Relaxed structures: SiH on Sb2Te2Se

In the stack, the two sheets are strained by up to about 3% to share a cell.

The stack (H18Sb14Se7Si18Te14), relaxed in r2SCAN+rVV10:
71
Lattice="11.3259 0 0 -5.663 9.8085 0 0 0 27.6141" pbc="T T F"
Te 0 0 7.061
Te 7.28 1.401 7.06
Te 3.235 2.802 7.06
Te -0.807 4.203 7.061
Te 6.472 5.605 7.06
Te 2.426 7.008 7.06
Te -1.619 8.406 7.06
Sb 4.856 0.938 8.759
Sb 0.808 2.337 8.758
Sb 8.085 3.737 8.76
Sb 4.047 5.136 8.761
Sb -0.002 6.538 8.756
Sb -4.044 7.94 8.759
Sb 3.237 9.338 8.758
Se 2.426 0.464 10.532
Se 9.709 1.869 10.531
Se 5.662 3.269 10.514
Se 1.619 4.671 10.53
Se -2.426 6.071 10.528
Se 4.852 7.475 10.526
Se 0.807 8.875 10.534
Sb 7.279 1.4 12.296
Sb 3.24 2.803 12.294
Sb -0.811 4.209 12.294
Sb 6.471 5.604 12.299
Sb 2.423 7.004 12.3
Sb -1.615 8.406 12.301
Sb 5.663 9.806 12.285
Te 4.855 0.93 14.003
Te 0.821 2.334 13.977
Te 8.09 3.747 14
Te 4.047 5.136 14.006
Te 0.005 6.541 14.007
Te -4.054 7.926 13.993
Te 3.222 9.351 13.989
H 0.3 2.349 16.903
H 7.859 2.338 16.883
H 4.08 2.357 16.88
H -1.583 5.617 16.877
H 2.193 5.619 16.877
H 5.977 5.62 16.875
H -3.459 8.901 16.89
H 0.312 8.888 16.874
H 4.098 8.883 16.893
Si 7.86 2.345 18.376
Si 0.307 2.35 18.394
Si 4.084 2.353 18.373
Si -1.579 5.619 18.371
Si 2.197 5.62 18.371
Si 5.975 5.62 18.369
Si -3.462 8.894 18.383
Si 0.311 8.889 18.369
Si 4.09 8.887 18.386
Si 0.312 0.17 19.15
Si 4.09 0.173 19.139
Si 7.861 0.166 19.141
Si -1.582 3.441 19.144
Si 2.198 3.442 19.143
Si 5.974 3.44 19.136
Si -3.465 6.711 19.137
Si 0.309 6.709 19.135
Si 4.086 6.705 19.139
H 0.312 0.167 20.642
H 4.091 0.172 20.631
H 7.859 0.167 20.633
H -1.585 3.444 20.636
H 2.201 3.443 20.634
H 5.973 3.441 20.629
H -3.466 6.708 20.63
H 0.309 6.709 20.628
H 4.085 6.703 20.631
